Relaxed structures: amorphous Sb55As12S17Se16

A learned potential made each cell by melting and quenching, and DFT then relaxed it at 0 K.

A cell of the glass, with its volume free (As12S17Sb54Se16), relaxed in r2SCAN+rVV10:
99
Lattice="14.2969 0 0 0 14.2969 0 0 0 14.2969" pbc="T T T"
Se 6.117 5.36 0.147
Sb 13.228 12.865 0.221
S 8.841 7.642 0.281
Se 12.553 7.622 0.487
Se 10.798 4.074 0.678
S 4.919 8.433 0.659
Se 6.064 13.164 1.008
Se 2.788 3.179 1.139
Sb 0.75 9.314 1.21
Sb 13.287 4.494 1.277
Sb 3.812 5.55 1.442
As 14.005 1.911 1.683
As 3.017 10.87 1.818
Se 9.638 11.757 1.787
Sb 11.71 0.499 1.867
Sb 10.09 6.254 1.97
Sb 7.115 10.983 1.96
As 7.573 2.357 2.297
S 1.279 7.462 2.786
Sb 14.043 11.879 2.837
Sb 7.638 4.919 3.118
Sb 5.081 1.815 3.178
Sb 2.31 13.054 3.279
Sb 5.752 8.22 3.705
S 9.112 8.76 3.782
Sb 10.707 10.715 3.901
S 12.347 13.431 3.86
As 0.53 1.741 3.996
S 6.56 12.181 4.125
Sb 4.347 4.44 4.156
Sb 2.846 8.82 4.18
Sb 12.092 4.929 4.327
Sb 1.34 4.274 4.359
Sb 12.477 2.21 5.171
Sb 8.976 1.394 5.442
Sb 9.346 4.396 5.437
As 2.703 11.582 5.579
S 6.304 6.886 5.732
Sb 5.9 10.406 5.68
Sb 9.227 12.397 5.782
Sb 6.091 1.298 5.87
Sb 9.364 7.763 6.036
S 0.519 11.052 6.091
Se 2.546 7.275 6.246
S 11.659 8.609 6.413
Sb 13.153 6.634 6.46
S 1.412 4.056 6.822
As 8.318 10.098 6.906
Sb 2.735 1.273 7.098
Se 11.438 12.75 7.125
Sb 6.524 3.853 7.155
Se 0.31 0.36 7.279
As 3.166 12.992 7.535
Sb 4.771 7.443 7.614
Sb 13.689 2.812 7.69
Sb 5.771 12.92 7.816
As 9.059 0.759 8.06
As 4.393 4.908 8.479
S 12.354 5.599 8.545
Sb 14.221 11.109 8.483
Se 11.162 1.669 8.831
Sb 10.155 4.378 8.755
Se 8.429 6.512 9.026
Se 14.231 8.588 9.094
Sb 10.951 11.376 9.266
Se 5.265 10.746 9.43
Sb 7.432 2.407 9.484
Sb 7.674 9.858 9.574
As 3.044 1.68 9.789
Sb 2.338 8.206 9.938
Se 8.547 12.318 9.893
Sb 5.391 0.385 10.101
Sb 1.651 5.414 10.148
Sb 2.151 11.79 10.199
Sb 0.99 0.089 10.718
Sb 5.625 5.125 10.879
S 11.982 12.726 11.053
S 6.168 7.606 11.248
Sb 12.823 2.953 11.323
Se 10.478 8.488 11.349
Se 10.604 4.421 11.377
Sb 10.262 0.169 11.481
Sb 8.72 6.631 11.638
Sb 13.826 6.523 11.995
As 3.368 5.365 12.208
Sb 0.537 10.653 12.452
S 11.936 1.334 12.923
Sb 3.002 2.791 12.858
Sb 1.787 8.074 12.912
Sb 5.122 9.441 12.86
Sb 7.017 12.902 12.878
S 5.304 1.726 13.113
As 0.096 4.182 13.118
S 7.435 10.466 13.21
Sb 2.935 11.876 13.626
S 9.204 13.746 13.619
Sb 1.383 0.025 13.749
Sb 10.663 9.192 13.888
Sb 7.198 3.043 14.012

A cell of the glass, with its volume free (As12S17Sb56Se16), relaxed in r2SCAN+rVV10:
101
Lattice="14.3682 0 0 0 14.3682 0 0 0 14.3682" pbc="T T T"
Sb 13.395 7.01 0.198
S 10.076 11.056 0.273
Se 7.522 3.452 0.757
Sb 2.952 5.422 0.837
Sb 4.097 1.28 0.939
Se 9.753 6.651 1.388
Sb 10.511 13.192 1.409
Sb 4.947 10.994 1.726
S 12.659 1.823 1.796
Sb 11.688 4.172 1.772
Sb 6.867 1.201 1.911
Sb 0.701 2.302 1.885
Se 5.865 6.814 2.043
Sb 8.945 9.78 2.144
Sb 2.325 9.356 2.175
Sb 1.661 12.208 2.58
Se 12.606 12.458 2.866
Sb 8.019 5.597 3.024
As 4.125 13.216 2.964
Se 8.396 12.257 3.06
Se 0.013 8.416 3.385
S 10.931 9.679 3.563
S 0.98 0.669 3.713
S 0.171 4.403 3.839
Sb 11.008 7.253 3.842
S 3.544 3.086 3.858
S 10.746 3.851 4.049
Sb 6.143 9.882 4.117
Sb 12.968 0.244 4.353
Sb 3.732 8.343 4.505
Sb 5.833 3.436 4.609
S 8.733 7.2 4.823
Se 9.727 0.383 4.984
Sb 0.363 11.368 5.036
Sb 12.904 3.367 5.312
Sb 2.566 4.889 5.368
Sb 5.074 12.411 5.36
Sb 0.308 7.163 5.643
Sb 8.227 12.766 5.774
S 5.886 1.292 5.929
Sb 2.731 10.424 6.274
Se 5.179 5.171 6.385
As 12.139 7.471 6.43
Sb 3.45 0.631 6.548
As 12.045 11.08 6.654
Sb 0.364 13.722 6.694
Sb 9.506 10.333 6.977
S 8.562 3.374 7.224
Sb 10.215 1.523 7.321
Sb 12.012 5.067 7.544
As 1.114 8.722 7.648
Sb 1.603 3.281 7.695
Sb 7.781 6.534 8.08
S 6.666 8.751 8.06
Sb 6.618 2.103 8.308
Sb 4.274 8.022 8.394
Sb 12.916 9.201 8.376
Sb 12.484 13.043 8.435
As 8.291 14.322 8.367
As 14.349 5.421 8.729
Sb 5.556 12.067 8.656
As 4.329 0.122 9.047
S 9.93 7.319 9.101
Sb 3.804 3.877 9.499
Sb 3.287 10.491 9.483
Sb 9.57 11.35 9.657
Sb 1.892 13.458 9.809
Sb 0.101 1.366 10.12
S 13.87 11.699 10.055
S 10.875 1.932 10.377
Sb 9.215 4.12 10.389
Se 6.855 5.705 10.369
Sb 2.946 6.417 10.748
As 13.421 4.504 10.809
As 7.105 11.724 10.799
Sb 9.062 0.432 10.949
Sb 9.506 8.782 11.034
S 7.509 2.431 11.11
Sb 6.625 9.024 11.096
S 14.348 8.472 11.211
Sb 2.407 2.348 11.608
Sb 12.481 6.908 11.78
As 1.163 4.705 11.983
Se 3.791 10.506 12.098
Sb 12.421 11.041 12.054
Sb 13.153 1.224 12.715
Sb 2.402 12.749 12.665
Se 9.909 5.011 12.787
Se 11.617 13.458 12.836
Sb 4.774 14.339 12.791
As 3.761 7.107 13.275
Sb 1.049 8.828 13.479
S 7.033 8.912 13.626
Sb 6.385 6.544 13.83
Sb 6.417 12.164 13.771
Se 4.267 3.582 13.926
Se 14.045 10.993 14.04
Se 0.843 0.542 14.115
Sb 9.892 2.862 14.216
As 0.466 4.788 14.284
Se 7.954 14.241 14.292

A cell of the glass, with its volume free (As12S17Sb54Se16), relaxed in r2SCAN+rVV10:
99
Lattice="14.1938 0 0 0 14.1938 0 0 0 14.1938" pbc="T T T"
Sb 6.639 5.853 0.196
Sb 1.544 11.861 0.235
S 5.682 0.283 0.266
Sb 3.781 5.105 0.276
Sb 5.13 9.276 0.325
As 11.553 0.077 0.411
Sb 1.115 8.275 0.68
Sb 9.466 7.605 0.95
Sb 9.45 1.615 1.141
S 6.86 3.53 1.083
S 10.85 3.675 1.282
Se 6.579 11.217 1.277
Sb 2.251 2.049 1.534
Se 13.64 11.087 1.565
As 2.92 10.024 1.667
Se 11.799 8.193 2.061
Sb 10.955 12.437 2.314
S 0.872 0.198 2.401
Se 0.634 3.842 2.454
Se 5.729 7.754 2.602
Sb 9.368 5.152 2.681
Sb 13.18 1.654 3.054
Sb 7.993 9.074 3.075
S 2.44 6.554 3.159
Se 4.021 12.807 3.218
S 8.641 13.063 3.209
S 3.678 2.379 3.522
Sb 11.901 6.182 3.733
Sb 5.502 0.71 3.752
S 12.072 13.591 4.158
Sb 2.811 8.752 4.265
Sb 13.885 11.14 4.363
Sb 4.176 5.35 4.557
Sb 10.973 9.968 4.601
Se 9.107 2.836 4.675
S 0.39 8.755 4.656
Sb 5.82 10.673 5.053
Sb 8.134 7.14 5.262
Sb 2.384 12.903 5.316
S 13.781 1.813 5.446
Sb 9.298 13.944 5.393
Sb 0.323 4.16 5.726
Sb 10.869 7.491 6.136
As 2.896 3.719 6.275
Sb 6.993 4.267 6.284
S 3.964 7.198 6.286
As 4.864 0.375 6.356
Sb 10.963 3.576 6.373
As 3.573 10.838 6.588
As 10.341 11.593 6.699
Sb 6.843 12.781 6.65
Sb 6.722 8.832 7.147
Sb 12.969 11.414 7.339
As 6.606 1.817 7.471
S 0.627 6.946 7.775
As 10.742 1.429 8.002
Sb 9.112 5.082 8.008
Sb 0.433 13.721 7.957
Sb 3.026 5.706 8.108
S 0.003 3.615 8.244
Sb 1.303 9.274 8.177
Sb 9.239 9.702 8.281
S 5.614 5.185 8.395
As 4.294 12.059 8.632
Sb 8.049 0.198 9.162
Sb 2.727 2.024 9.263
Sb 12.426 5.057 9.306
Sb 12.736 9.426 9.464
Sb 5.543 2.942 9.642
Sb 12.813 1.02 9.793
Sb 9.276 2.786 9.842
Se 2.983 8.446 9.977
Sb 1.914 12.236 9.973
Sb 5.184 9.912 10.081
Se 8.04 11.137 10.152
Sb 10.978 13.043 10.514
Sb 8.294 7.417 10.644
Se 5.954 0.124 10.743
Sb 0.075 6.791 10.708
S 10.705 7.002 10.932
Sb 1.773 4.156 10.965
As 12.857 11.306 11.346
As 11.904 3.315 11.357
Sb 2.895 0.248 11.557
Se 7.143 5.396 11.82
Se 0.353 0.522 12.256
S 3.874 3.895 12.3
Sb 8.457 9.716 12.415
Se 4.456 11.234 12.389
Se 1.01 9.865 12.779
S 8.885 1.716 12.942
Sb 10.851 5.43 12.886
Sb 14.13 3.092 12.952
Sb 6.47 2.202 13.112
Sb 6.643 12.587 13.131
As 10.118 12.923 13.086
Se 13.357 6.158 13.21
Se 2.812 7.117 13.232
Sb 11.162 10.415 13.248

A cell of the glass, with its volume free (As12S17Sb56Se16), relaxed in r2SCAN+rVV10:
101
Lattice="14.3302 0 0 0 14.3302 0 0 0 14.3302" pbc="T T T"
S 3.337 6.64 0.088
Sb 2.128 8.849 0.216
Se 13.685 10.628 0.165
S 13.086 3.245 0.376
Sb 1.178 5.281 0.395
Sb 0.469 13.64 0.398
Sb 7.557 6.442 0.46
Sb 10.671 3.651 0.596
S 2.106 1.033 1.024
Sb 8.496 0.296 1.218
Se 10.016 9.474 1.433
Sb 11.427 11.949 1.726
Sb 14.038 8.594 1.831
Sb 10.919 6.22 2.005
S 13.245 14.078 2.236
As 4.615 4.075 2.296
Sb 5.293 6.686 2.318
Se 1.738 11.87 2.455
Sb 3.558 9.948 2.594
Sb 5.386 14.018 2.711
S 10.68 2.34 2.772
Sb 6.163 11.268 2.826
Sb 13.157 2.666 2.875
Sb 2.041 4.262 2.954
Se 9.225 12.891 3.005
Sb 2.607 14.155 3.424
Se 12.832 5.296 3.466
Sb 8.705 4.473 3.748
As 1.589 6.815 3.904
Se 12.189 10.849 3.991
As 4.74 2.952 4.502
Se 6.922 6.339 4.482
Sb 7.252 2.157 4.792
Sb 3.132 8.665 5.246
Sb 12.074 13.165 5.191
S 1.118 10.022 5.361
As 5.703 11.207 5.449
Sb 8.7 9.363 5.553
Se 12.665 2.234 5.801
Sb 3.46 12.617 5.897
S 0.119 13.268 6.037
Sb 4.347 5.094 6.105
Sb 7.693 13.181 6.072
Sb 0.509 5.93 6.229
Sb 0.727 1.334 6.419
Sb 9.572 5.101 6.431
Sb 10.904 7.678 6.356
S 9.684 0.701 6.703
Se 4.151 0.644 6.765
S 2.096 4.212 6.92
Sb 6.611 8.029 7.065
Sb 14.051 9.419 7.462
Se 11.481 11.953 7.459
Sb 7.607 2.545 7.627
Sb 12.126 4.217 7.563
Sb 8.913 11.186 7.798
S 1.328 7.576 7.933
Se 5.586 4.246 8.193
Sb 6.215 0.027 8.258
Sb 3.183 10.922 8.329
Se 6.2 10.331 8.51
Sb 11.068 0.266 8.655
S 14.328 1.742 8.754
As 8.033 6.593 8.847
As 10.008 8.099 8.868
Sb 0.575 11.923 8.975
S 10.669 2.983 9.223
S 4.478 7.084 9.67
As 11.527 6.421 9.886
As 3.463 2.33 10.04
As 4.11 12.779 10.073
Se 9.003 0.051 10.254
Sb 1.337 0.527 10.427
Sb 12.895 8.628 10.53
Sb 2.983 8.813 10.519
Sb 0.842 4.957 10.626
Sb 6.594 7.799 10.863
Sb 6.329 11.471 10.896
Sb 12.242 3.378 11.108
S 5.164 1.485 11.255
S 0.755 10.963 11.267
S 12.386 13.104 11.348
Sb 7.861 4.089 11.393
As 3.304 4.37 11.416
Sb 0.757 7.485 11.981
Sb 10.056 12.885 12.14
Sb 10.413 5.389 12.177
S 9.117 8.637 12.174
Sb 2.691 12.129 12.328
Sb 13.403 0.835 12.357
As 6.19 5.799 12.585
Sb 4.627 9.91 12.647
As 1.495 3.406 12.797
Sb 11.484 9.468 13.104
Sb 5.051 2.502 13.566
Se 7.662 2.693 13.643
Se 7.216 13.095 13.814
Se 10.657 0.247 14.016
Sb 12.678 6.99 14.112
Sb 7.917 9.293 14.231
Sb 4.763 14.035 14.284

A cell of the glass, with its volume free (As12S17Sb54Se16), relaxed in r2SCAN+rVV10:
99
Lattice="14.2977 0 0 0 14.2977 0 0 0 14.2977" pbc="T T T"
Sb 7.015 11.136 0.123
Sb 11.057 2.222 0.178
Sb 5.777 5.481 0.246
As 9.867 14.085 0.346
S 13.94 7.867 0.744
S 2.373 12.254 0.695
Se 7.096 3.574 1.254
Se 3.498 1.085 1.367
Sb 10.747 9.091 1.399
Se 6.883 7.593 1.49
S 2.999 9.185 1.592
Se 3.585 4.999 1.71
Sb 14.049 5.678 1.881
As 9.099 11.117 1.917
Sb 1.201 2.028 2.191
S 6.683 14.105 2.366
Sb 5.429 11.965 2.454
Sb 11.184 5.905 2.577
Sb 10.717 13.123 2.687
Sb 1.127 9.847 3.064
Se 12.35 2.33 3.334
Sb 4.911 3.407 3.301
Sb 7.817 6.014 3.354
Sb 0.593 13.797 3.529
Se 11.899 9.734 3.844
Sb 7.467 10.383 3.892
Sb 8.601 0.331 3.998
S 0.925 7.627 4.165
As 5.341 5.883 4.388
Sb 2.242 3.339 4.601
As 11.575 7.526 4.725
As 2.916 11.218 4.719
Sb 11.062 4.056 4.796
Sb 4.382 8.953 4.77
Sb 12.712 0.485 5.163
Sb 2.516 0.568 5.363
Sb 8.928 7.741 5.436
Sb 5.353 0.084 5.479
Sb 8.015 3.226 5.562
Sb 7.958 12.482 5.824
Sb 13.724 4.662 5.949
Sb 2.179 8.044 6.316
Se 10.484 12.2 6.375
Sb 13.801 11.662 6.496
Se 9.327 1.314 6.742
Sb 5.335 2.647 6.879
Se 8.656 5.539 6.939
S 2.993 5.853 7.038
Sb 5.647 6.004 7.053
As 2.087 11.337 7.068
Sb 5.982 8.952 7.169
Sb 13.95 2.109 7.283
Sb 13.299 8.933 7.538
As 4.866 13.102 7.792
As 2.454 13.745 7.8
S 13.494 5.969 8.088
S 10.97 9.001 8.308
Sb 11.38 2.867 8.391
Se 13.435 13.063 8.646
S 8.052 10.967 8.703
Sb 10.45 11.361 8.842
Sb 6.196 0.862 8.995
Se 4.31 8.874 9.2
S 8.199 3.685 9.565
S 7.481 7.444 9.694
Se 0.36 9.357 9.724
Sb 4.91 4.705 9.976
Sb 12.928 4.679 10.143
Sb 2.442 6.208 10.053
Sb 1.267 3.578 10.222
Sb 9.323 5.866 10.187
Sb 11.102 0.831 10.436
Sb 4.839 11.043 10.601
Sb 3.83 1.206 10.689
Sb 13.976 11.634 10.801
Sb 7.749 10.8 11.151
Se 13.582 0.989 11.297
As 6.132 6.681 11.367
S 1.945 12.196 11.364
Se 8.06 13.402 11.351
Sb 7.893 2.919 11.929
As 10.548 2.916 12.014
S 4.442 3.244 12.048
S 11.772 9.387 12.139
S 4.617 13.856 12.409
As 8.024 5.56 12.533
Se 2.471 6.349 12.76
Sb 13.264 6.839 12.79
Sb 9.655 8.288 12.94
Se 4.585 9.825 12.908
As 11.258 12.853 13.025
Sb 1.89 3.869 13.086
S 10.979 6.238 13.483
Sb 2.401 14.188 13.525
Sb 2.105 10.179 13.711
Sb 13.154 0.323 13.76
Sb 7.213 13.99 13.834
S 13.637 4.537 13.917
Sb 12.56 10.716 14.108

A cell of the glass, with its volume free (As12S17Sb56Se16), relaxed in r2SCAN+rVV10:
101
Lattice="14.4632 0 0 0 14.4632 0 0 0 14.4632" pbc="T T T"
Sb 8.314 11.177 0.045
S 10.861 7.006 0.07
Se 2.247 8.423 0.069
As 8.355 14.459 0.124
Sb 2.724 14.297 0.158
As 10.589 0.714 0.944
S 12.521 3.777 0.919
Se 2.122 4.427 0.854
Sb 6.595 5.589 0.886
Sb 8.982 3.905 0.99
Sb 4.241 9.933 1.048
Sb 0.045 9.305 1.167
Sb 4.943 1.326 1.283
S 10.51 11.007 1.319
Se 0.71 0.736 1.562
Sb 2.239 11.922 1.655
Sb 11.944 12.96 1.704
As 6.573 11.784 2.071
Se 13.829 6.974 2.198
As 6.974 14.243 2.236
Sb 7.578 7.889 2.378
Sb 2.653 6.406 2.557
Sb 1.276 2.969 2.894
Sb 5.031 4.809 3.148
Sb 9.982 6.381 3.162
S 4.558 8.982 3.354
Sb 8.747 2.505 3.599
Sb 3.894 2.147 3.863
Sb 11.667 2.297 4.005
Sb 8.316 11.061 4.008
S 10.943 13.551 3.965
Se 0.994 8.985 4.168
Sb 3.391 12.659 4.161
S 12.319 4.657 4.562
S 2.097 5.271 4.763
Sb 10.887 8.6 4.761
Sb 6.538 6.414 4.934
Sb 0.846 13.845 5.085
Sb 3.198 9.909 5.204
Sb 8.824 4.798 5.296
Sb 8.21 13.716 5.27
Sb 0.304 6.785 5.593
S 1.516 1.618 5.719
S 6.932 10.007 5.784
Se 13.018 10.79 5.817
Sb 12.144 13.219 6.133
Se 11.273 1.863 6.544
Sb 5.651 13.118 6.496
As 5.732 1.348 6.693
Sb 8.772 8.602 6.742
S 11.766 7.419 6.778
Sb 11.552 4.858 6.922
Sb 4.64 6.662 7.045
As 9.718 12.621 7.246
Sb 0.743 10.817 7.299
S 1.516 7.642 7.593
As 0.703 13.4 7.709
Se 14.199 4.665 7.783
Sb 3.347 1.62 8.047
S 7.394 1.428 8.227
As 4.77 4.31 8.196
Sb 13.666 2.167 8.31
As 10.045 10.419 8.314
As 3.029 13.397 8.404
Sb 4.127 10.127 8.779
S 8.541 5.522 9.095
Sb 9.996 0.018 9.168
Sb 6.081 8.052 9.157
Sb 6.109 12.135 9.232
Sb 14.131 7.585 9.351
Se 12.456 13.481 9.515
S 11.676 2.752 9.692
Sb 6.925 3.663 9.748
Sb 2.778 5.343 9.795
Se 0.089 10.256 9.765
Sb 8.23 10.469 10.276
Se 4.654 1.76 10.449
Se 0.686 1.914 10.746
Se 11.031 7.854 10.697
Sb 2.431 13.187 11.018
S 0.948 6.781 11.19
Sb 12.502 4.436 11.301
Sb 8.802 6.493 11.334
Sb 2.848 10.292 11.342
Sb 4.588 6.922 11.387
Sb 11.808 11.771 11.358
Sb 9.145 12.956 11.478
Sb 8.911 2.314 11.585
Sb 2.793 3.133 11.697
Sb 5.234 13.36 11.739
Se 6.148 4.934 12.013
As 10.119 4.447 12.539
Se 5.219 10.887 12.63
Sb 11.639 0.695 12.922
Sb 11.069 9 13.09
Se 13.68 9.05 13.139
S 12.934 13.04 13.171
Sb 13.728 2.669 13.363
As 7.48 2.189 13.896
Sb 13.109 5.95 14.4
S 8.075 8.769 14.427
